Tetragonal SrGaTlS4 from first principles

This crystal was built from SrGaAlSe4 (P4/nbm; itself a constructed crystal) by replacing Se by S, then replacing Al by Tl.

r2SCAN: meta-GGA DFT (our DFT code), gave the structure
HSE06: hybrid DFT (our DFT code), relaxed for itself
PBEsol: plane-wave DFT (our DFT code), relaxed for itself
r2SCAN+D3(BJ)-ATM+SOC: meta-GGA DFT (our DFT code), relaxed for itself

Computing times, on virtual CPUs of a shared AMD EPYC server
Method | k-points | One run
r2SCAN (our DFT code) | 4×4×5 | 87 s on 1 CPU
PBEsol (our DFT code) | 4×4×5 | 46 s on 1 CPU
rMS-RPBEl (VASP) | 4×4×5 | not given
r2SCAN+D3(BJ)-ATM+SOC (our DFT code) | 4×4×5 | 65 s on 2 CPUs
r2SCAN0 (our DFT code) | 2×2×3 | 54 s on 2 CPUs
HSE06 (our DFT code) | 2×2×3 | 66 s on 1 CPU
One run is the wall time to compute the 14-atom cell from scratch, at fixed geometry with those k-points, plus any analysis of its bands, orbitals and charges, which differs between methods. Semilocal runs correct the energies, forces and stresses of r2SCAN0 (our DFT code) and HSE06 (our DFT code) for a coarse k-mesh, and a single run's time leaves them out.

The formation energy's elemental references include the S8 molecule. The HSE06 k-mesh is coarse, which can put its gap about 0.05 eV off.

The crystal is tetragonal, P4/nbm (No. 125, origin choice 1), with a = 7.467 Å, c = 6.292 Å. Its sites are Tl 2c (0, 1/2, 0); Ga 2d (0, 1/2, 1/2); S 8m (0.174, 0.326, 0.272); Sr 2a (0, 0, 0). Ga has 4 S at 2.33 Å.

Property | r2SCAN | HSE06 | PBEsol | r2SCAN+D3(BJ)-ATM+SOC
Band gap (eV) | 1.95 | 2.76 | 1.45 | 1.94
Formation energy (eV/atom) | −1.047 | −0.966 | −0.894 | −1.103
Volume per atom (Å³) | 25.06 | 25.18 | 23.96 | 24.51
Mean static permittivity | 14.3 | n/a | 15.3 | n/a
Bulk modulus (GPa) | n/a | 33 | 36 | n/a
Harmonic-mean electron mass (m_e) | 0.344 | 0.361 | 0.297 | 0.338
Harmonic-mean hole mass (m_e) | 1.05 | 1.07 | 0.97 | 1.04

In r2SCAN the gap is indirect; the valence edge is mainly S p; the conduction edge is mainly S p and Tl s. r2SCAN0 typically makes a semiconductor's gap 0.7 eV too wide. The hybrid r2SCAN0 in our DFT code disagrees on the band gap, giving 3.67 eV.

At 0 K, r2SCAN finds no imaginary vibration at the zone centre.